Relaxed surfaces of SiC (F-43m)

Miller indices refer to the conventional cell with roughly a = 4.3 Å. A slab's termination, or an adsorbate's site, needn't be the most stable one. Unless it was free, the lattice is the bulk crystal's, which may come from another functional.

A (110) slab (10 C and 10 Si atoms), relaxed in r2SCAN+rVV10:
20
Lattice="3.0776 0 0 0 4.3523 0 0 0 27.5691" pbc="T T F"
C 1.539 1.041 6.868
Si 0 0.193 7.098
Si 1.539 2.157 8.342
C 0 3.222 8.382
C 1.539 1.081 9.933
Si 0 4.344 9.949
Si 1.539 2.157 11.472
C 0 3.246 11.476
C 1.539 1.072 13.016
Si 0 4.337 13.016
Si 1.539 2.161 14.553
C 0 3.249 14.553
C 1.539 1.069 16.093
Si 0 4.333 16.097
Si 1.539 2.168 17.62
C 0 3.257 17.636
C 1.539 1.046 19.187
Si 0 4.334 19.227
Si 1.539 2.369 20.471
C 0 3.217 20.701

A (100) slab (14 C and 14 Si atoms), relaxed in r2SCAN+rVV10 with the first 12 atoms held:
28
Lattice="3.0776 0 0 0 6.1551 0 0 0 27.8651" pbc="T T F"
C 0 1.539 11.212
C 0 4.616 11.212
Si 1.539 1.539 12.3
Si 1.539 4.616 12.3
C 1.539 0 13.389
C 1.539 3.078 13.389
Si 0 0 14.477
Si 0 3.078 14.477
C 0 1.539 15.565
C 0 4.616 15.565
Si 1.539 1.539 16.653
Si 1.539 4.616 16.653
C 0 2.387 7.09
C 0 3.768 7.09
Si 1.539 1.704 7.902
Si 1.539 4.451 7.902
C 1.539 0 8.828
C 1.539 3.078 9.205
Si 0 0 10.04
Si 0 3.078 10.201
C 1.539 0 17.745
C 1.539 3.078 17.73
Si 0 0 18.841
Si 0 3.078 18.813
C 0 1.547 19.906
C 0 4.608 19.906
Si 1.539 1.676 21.012
Si 1.539 4.479 21.012

A (111) slab (6 C and 6 Si atoms), relaxed in r2SCAN+rVV10 with the first 4 atoms held:
12
Lattice="3.0776 0 0 -1.5388 2.6653 0 0 0 26.9123" pbc="T T F"
C 0 1.777 11.886
Si 1.539 0.888 12.514
C 1.539 0.888 14.398
Si 0 0 15.027
C 1.539 0.888 7.038
Si 0 0 7.404
C 0 0 9.395
Si 0 1.777 9.979
C 0 0 16.931
Si 0 1.777 17.54
C 0 1.777 19.464
Si 1.539 0.888 19.986

A (221) slab (15 C and 15 Si atoms), relaxed in r2SCAN+rVV10 with the first 12 atoms held:
30
Lattice="3.0776 0 0 0 9.2327 0 0 0 24.2382" pbc="T T F"
Si 0 1.026 10.124
C 0 4.616 10.487
Si 1.539 3.59 10.85
C 1.539 7.181 11.212
Si 0 6.155 11.575
C 0 0.513 11.938
Si 1.539 8.72 12.3
C 1.539 3.078 12.663
Si 0 2.052 13.026
C 0 5.642 13.389
Si 1.539 4.616 13.751
C 1.539 8.207 14.114
C 1.539 0.947 6.902
Si 0 0.245 7.397
C 0 3.511 7.748
Si 1.539 2.556 7.798
C 1.539 6.102 8.425
Si 0 5.141 8.596
C 0 8.671 9.05
Si 1.539 7.649 9.36
C 1.539 2.045 9.78
Si 0 7.186 14.481
C 0 1.513 14.842
Si 1.539 0.501 15.246
Si 0 3.108 15.694
C 1.539 4.08 15.669
C 0 6.645 16.356
Si 1.539 5.629 16.819
C 1.539 9.229 17.017
Si 0 8.347 17.054

A (331) slab (15 C and 15 Si atoms), relaxed in r2SCAN+rVV10 with the first 12 atoms held:
30
Lattice="3.0776 0 0 1.5388 6.7074 0 0 0 27.9486" pbc="T T F"
Si 1.539 3.177 11.104
C 0 0 11.852
Si 3.078 5.648 12.102
C 1.539 2.471 12.851
Si 3.078 1.412 13.101
C 3.078 4.942 13.849
Si 1.539 3.883 14.099
C 3.078 0.706 14.848
Si 3.078 6.354 15.098
C 1.539 3.177 15.846
Si 3.078 2.118 16.096
C 3.078 5.648 16.845
C 1.539 0.99 6.92
Si 3.078 0.231 7.324
Si 1.539 2.521 7.954
C 3.078 3.482 7.974
C 1.539 5.952 8.875
Si 3.078 4.904 9.101
C 1.539 1.775 9.859
Si 3.078 0.73 10.1
C 3.078 4.236 10.888
Si 1.539 4.587 17.075
C 3.078 1.42 17.858
Si 1.539 0.358 18.071
C 1.539 3.879 18.829
Si 3.078 2.832 19.136
C 3.078 6.318 19.946
Si 1.539 5.319 19.973
Si 1.539 1.262 20.819
C 3.078 2.122 20.846

A (511) slab (30 C and 30 Si atoms), relaxed in r2SCAN+rVV10 with the first 24 atoms held:
60
Lattice="6.1551 0 0 -1.5388 7.9958 0 0 0 26.0747" pbc="T T F"
C 1.539 2.073 10.839
C 4.616 2.073 10.839
Si 1.539 6.811 11.048
Si 4.616 6.811 11.048
C 1.539 5.034 11.676
C 4.616 5.034 11.676
Si 0 1.777 11.886
Si 3.078 1.777 11.886
C 0 0 12.514
C 3.078 0 12.514
Si 0 4.738 12.723
Si 3.078 4.738 12.723
C 0 2.961 13.351
C 3.078 2.961 13.351
Si 0 7.7 13.561
Si 3.078 7.7 13.561
C 0 5.923 14.189
C 3.078 5.923 14.189
Si 1.539 2.665 14.398
Si 4.616 2.665 14.398
C 1.539 0.888 15.027
C 4.616 0.888 15.027
Si 1.539 5.627 15.236
Si 4.616 5.627 15.236
Si 1.912 7.889 7.069
Si 4.232 7.884 7.102
C 1.527 6.267 7.585
C 4.636 6.255 7.567
Si -0.184 3.026 7.687
Si 3.271 3.004 7.683
C 0.026 1.245 8.3
C 3.051 1.235 8.298
Si 0 5.944 8.516
Si 3.082 5.863 8.465
C 3.084 4.129 9.177
C -0.004 4.163 9.178
Si 1.54 0.893 9.361
Si 4.612 0.873 9.389
C 0 7.121 10.019
C 3.077 7.084 10.008
Si 1.536 3.846 10.194
Si 4.621 3.857 10.212
C 1.522 3.826 15.77
C 4.634 3.881 15.948
Si 3.076 0.606 16.037
Si 0.001 0.527 16.114
C 1.538 6.853 16.595
Si 0.084 3.539 16.946
Si 3.001 3.641 16.882
C 4.615 6.76 16.901
C 3.066 1.954 17.506
C 0.003 1.741 17.643
Si 0.156 6.525 17.856
Si 2.924 6.55 17.857
C 2.233 4.824 18.147
C 0.843 4.787 18.16
Si 1.635 1.285 18.394
Si 4.515 1.32 18.394
C 0.802 7.786 19.071
C 2.286 7.809 19.069

A (310) slab (15 C and 15 Si atoms), relaxed in r2SCAN+rVV10 with the first 12 atoms held:
30
Lattice="4.3523 0 0 0 6.8817 0 0 0 24.0425" pbc="T T F"
C 3.264 0 10.301
Si 2.176 3.441 10.301
C 1.088 2.064 10.989
Si 0 5.505 10.989
Si 2.176 0.688 11.677
C 3.264 4.129 11.677
Si 0 2.753 12.365
C 1.088 6.193 12.365
C 3.264 1.376 13.053
Si 2.176 4.817 13.053
Si 0 0 13.742
C 1.088 3.441 13.742
Si 3.955 0.28 7.158
Si 2.168 2.106 7.542
C 3.346 5.549 7.567
C 1.083 0.709 8.221
Si 4.349 4.159 8.244
C 3.282 2.773 8.935
Si 2.162 6.162 8.869
Si 4.343 1.389 9.634
C 1.104 4.802 9.61
C 3.212 5.455 14.405
Si 2.234 2.115 14.458
C 1.236 0.718 15.096
Si 4.277 4.085 15.178
C 3.329 2.661 15.863
Si 2.204 6.142 15.857
Si 4.318 1.248 16.304
C 0.503 5.456 16.438
C 3.884 6.369 16.792

A (211) slab (30 C and 30 Si atoms), relaxed in r2SCAN+rVV10 with the first 20 atoms held:
60
Lattice="6.1551 0 0 0 7.5385 0 0 0 26.1579" pbc="T T F"
C 0 3.141 11.302
C 3.078 3.141 11.302
Si 0 5.026 11.302
Si 3.078 5.026 11.302
C 1.539 0.628 12.191
C 4.616 0.628 12.191
Si 1.539 2.513 12.191
Si 4.616 2.513 12.191
Si 0 0 13.079
Si 3.078 0 13.079
C 0 5.654 13.079
C 3.078 5.654 13.079
C 1.539 3.141 13.967
C 4.616 3.141 13.967
Si 1.539 5.026 13.967
Si 4.616 5.026 13.967
C 0 0.628 14.856
C 3.078 0.628 14.856
Si 0 2.513 14.856
Si 3.078 2.513 14.856
C 1.522 0.696 6.908
C 4.633 0.696 6.908
Si 1.915 2.386 7.034
Si 4.24 2.386 7.034
Si 3.078 7.482 7.503
Si 0 0.036 7.655
C 3.078 5.702 7.862
C 0 5.756 7.905
Si 1.538 5.069 8.607
Si 4.617 5.069 8.607
C 1.514 3.195 8.653
C 4.641 3.195 8.653
C 0 0.633 9.531
C 3.078 0.612 9.509
Si 0 2.507 9.508
Si 3.078 2.495 9.532
C 1.539 5.654 10.446
C 4.616 5.654 10.446
Si 1.544 7.534 10.387
Si 4.612 7.534 10.387
Si 1.547 0.004 15.734
Si 4.608 0.004 15.734
C 1.544 5.661 15.781
C 4.611 5.661 15.781
C 0 3.132 16.563
Si 0 5.005 16.623
C 3.078 3.145 16.731
Si 3.078 5.017 16.675
C 1.575 0.655 17.535
C 4.58 0.655 17.535
Si 1.482 2.529 17.559
Si 4.673 2.529 17.559
Si 0 0.055 18.113
C 3.078 5.61 18.516
Si 3.078 0.088 18.65
C 0 5.894 18.596
C 0.746 3.298 19.098
C 5.409 3.298 19.098
Si 1.464 4.933 19.097
Si 4.691 4.933 19.097

A (211) slab (30 C and 30 Si atoms), relaxed in r2SCAN+rVV10 with the first 24 atoms held:
60
Lattice="6.1551 0 0 0 7.5385 0 0 0 27.0463" pbc="T T F"
C 0 3.141 11.302
C 3.078 3.141 11.302
Si 0 5.026 11.302
Si 3.078 5.026 11.302
C 1.539 0.628 12.191
C 4.616 0.628 12.191
Si 1.539 2.513 12.191
Si 4.616 2.513 12.191
Si 0 0 13.079
Si 3.078 0 13.079
C 0 5.654 13.079
C 3.078 5.654 13.079
C 1.539 3.141 13.967
C 4.616 3.141 13.967
Si 1.539 5.026 13.967
Si 4.616 5.026 13.967
C 0 0.628 14.856
C 3.078 0.628 14.856
Si 0 2.513 14.856
Si 3.078 2.513 14.856
Si 1.539 0 15.744
Si 4.616 0 15.744
C 1.539 5.654 15.744
C 4.616 5.654 15.744
Si 1.539 2.224 6.855
C 4.616 1.405 7.652
C 0.032 5.886 7.735
C 3.045 5.886 7.735
Si 0.066 0.166 7.84
Si 3.012 0.166 7.84
C 4.616 2.497 8.472
C 1.539 3.157 8.538
Si 1.539 5.142 8.504
Si 4.616 5.472 8.464
Si 0.061 2.492 9.53
Si 3.016 2.493 9.53
C 0.049 0.635 9.653
C 3.028 0.635 9.653
Si 4.616 0.012 10.435
C 1.539 5.604 10.413
C 4.616 5.627 10.379
Si 1.539 7.469 10.477
C 0 3.173 16.612
Si -0.001 5.074 16.637
C 3.078 3.155 16.655
Si 3.078 5.032 16.661
C 1.553 0.614 17.486
C 4.602 0.614 17.485
Si 1.528 2.493 17.48
Si 4.627 2.493 17.481
Si 0 0.267 18.449
Si 3.078 0.095 18.48
C 0 5.747 18.478
C 3.077 5.586 18.601
Si 1.456 4.803 19.236
Si 4.7 4.804 19.245
C 1.314 2.918 19.337
C 4.84 2.916 19.338
C 6.154 2.187 19.375
Si 3.08 1.953 20.19

A (211) slab (30 C and 30 Si atoms), relaxed in r2SCAN+rVV10 with the first 24 atoms held:
60
Lattice="6.1551 0 0 0 7.5385 0 0 0 27.0463" pbc="T T F"
C 0 3.141 11.302
C 3.078 3.141 11.302
Si 0 5.026 11.302
Si 3.078 5.026 11.302
C 1.539 0.628 12.191
C 4.616 0.628 12.191
Si 1.539 2.513 12.191
Si 4.616 2.513 12.191
Si 0 0 13.079
Si 3.078 0 13.079
C 0 5.654 13.079
C 3.078 5.654 13.079
C 1.539 3.141 13.967
C 4.616 3.141 13.967
Si 1.539 5.026 13.967
Si 4.616 5.026 13.967
C 0 0.628 14.856
C 3.078 0.628 14.856
Si 0 2.513 14.856
Si 3.078 2.513 14.856
Si 1.539 0 15.744
Si 4.616 0 15.744
C 1.539 5.654 15.744
C 4.616 5.654 15.744
Si 1.539 2.142 6.847
C 4.616 1.441 7.672
C 0.026 5.915 7.75
C 3.052 5.915 7.75
Si 0.065 0.21 7.822
Si 3.013 0.21 7.823
C 4.616 2.545 8.481
C 1.539 3.15 8.528
Si 1.539 5.138 8.486
Si 4.616 5.459 8.476
Si 0.061 2.499 9.526
Si 3.016 2.499 9.526
C 0.046 0.639 9.652
C 3.031 0.639 9.652
Si 4.616 0.015 10.433
C 1.539 5.604 10.409
C 4.616 5.629 10.386
Si 1.539 7.471 10.469
C 0 3.172 16.616
Si 0 5.072 16.64
C 3.078 3.154 16.656
Si 3.078 5.03 16.657
C 1.554 0.613 17.489
C 4.602 0.613 17.489
Si 1.528 2.493 17.48
Si 4.627 2.493 17.48
Si 3.078 0.091 18.479
Si 0 0.27 18.454
C 0 5.748 18.494
C 3.077 5.588 18.597
Si 1.463 4.809 19.23
Si 4.692 4.81 19.236
C 1.318 2.919 19.338
C 4.838 2.918 19.338
C 0 2.19 19.381
Si 3.079 1.965 20.18

A (311) slab (24 C and 24 Si atoms), relaxed in r2SCAN+rVV10 with the first 20 atoms held:
48
Lattice="3.0776 0 0 0 10.2071 0 0 0 29.1393" pbc="T T F"
Si 1.539 3.248 11.781
Si 0 8.351 11.781
C 1.539 1.392 12.109
C 0 6.495 12.109
Si 0 0.928 13.093
Si 1.539 6.031 13.093
C 1.539 4.176 13.421
C 0 9.279 13.421
Si 0 3.712 14.406
Si 1.539 8.815 14.406
C 0 1.856 14.734
C 1.539 6.959 14.734
Si 1.539 1.392 15.718
Si 0 6.495 15.718
C 0 4.64 16.046
C 1.539 9.743 16.046
Si 1.539 4.176 17.03
Si 0 9.279 17.03
C 1.539 2.32 17.358
C 0 7.423 17.358
C 1.539 1.136 7.43
Si 1.539 6.022 7.418
C 0 7.154 7.4
Si 0 0.173 7.884
C 1.539 2.364 8.055
C 0 8.46 8.123
Si 0 2.635 9.1
Si 1.539 8.033 9.2
C 1.539 6.16 9.431
C 0 0.823 9.65
Si 0 5.602 10.377
Si 1.539 0.429 10.555
C 0 3.718 10.697
C 1.539 8.82 10.861
Si 0 1.852 18.337
Si 1.539 6.956 18.337
C 0 0.004 18.681
C 1.539 5.108 18.68
Si 0 4.652 19.672
Si 1.539 9.756 19.672
C 0 2.775 19.974
C 1.539 7.879 19.974
Si 1.539 2.377 20.975
Si 0 7.481 20.975
C 1.539 0.463 21.385
C 0 5.566 21.384
Si 1.539 4.718 22.132
Si 0 9.822 22.132

A (531) slab (30 C and 30 Si atoms), relaxed in r2SCAN+rVV10 with the first 24 atoms held:
60
Lattice="5.3305 0 0 1.7768 10.5119 0 0 0 24.7552" pbc="T T F"
Si 1.777 1.502 10.538
Si 2.665 6.758 10.538
C 3.554 2.102 10.722
C 4.442 7.358 10.722
Si 3.554 3.904 11.274
Si 4.442 9.16 11.274
C 5.331 4.505 11.458
C 6.219 9.761 11.458
Si 4.442 1.051 12.01
Si 5.331 6.307 12.01
C 0.888 1.652 12.194
C 1.777 6.908 12.194
Si 0.888 3.454 12.745
Si 1.777 8.71 12.745
C 2.665 4.055 12.929
C 3.554 9.311 12.929
Si 1.777 0.601 13.481
Si 2.665 5.857 13.481
C 3.554 1.201 13.665
C 4.442 6.457 13.665
Si 3.554 3.003 14.217
Si 4.442 8.259 14.217
C 5.331 3.604 14.401
C 6.219 8.86 14.401
C 1.667 0.482 7.061
Si 1.956 10.044 7.149
C 1.797 5.888 7.604
Si 1.871 2.101 7.716
Si 2.539 7.742 7.655
C 3.433 2.974 7.752
C 4.307 8.154 7.773
Si 3.018 4.617 8.228
Si 4.414 9.923 8.233
C 6.005 5.633 8.391
C 4.371 0.117 8.483
Si 4.383 1.939 8.993
Si 5.291 7.293 9.014
C 0.823 2.552 9.19
C 1.724 7.881 9.354
Si 0.893 4.339 9.784
Si 1.79 9.644 9.852
C 2.713 4.944 10.024
C 3.568 10.228 9.988
Si 4.427 0.153 14.946
Si 5.315 5.38 14.989
C 0.874 0.782 15.103
C 1.747 6.005 15.156
Si 1.782 7.795 15.739
Si 0.843 2.569 15.787
C 2.649 3.177 15.906
C 3.542 8.414 15.89
Si 2.844 4.966 16.185
Si 3.39 10.203 16.426
C 4.426 5.611 16.608
C 3.39 0.316 16.744
Si 4.644 7.35 16.911
Si 3.743 2.105 16.981
C 6.22 8.055 17.34
C 5.391 2.423 17.381
Si 6.565 9.807 17.477
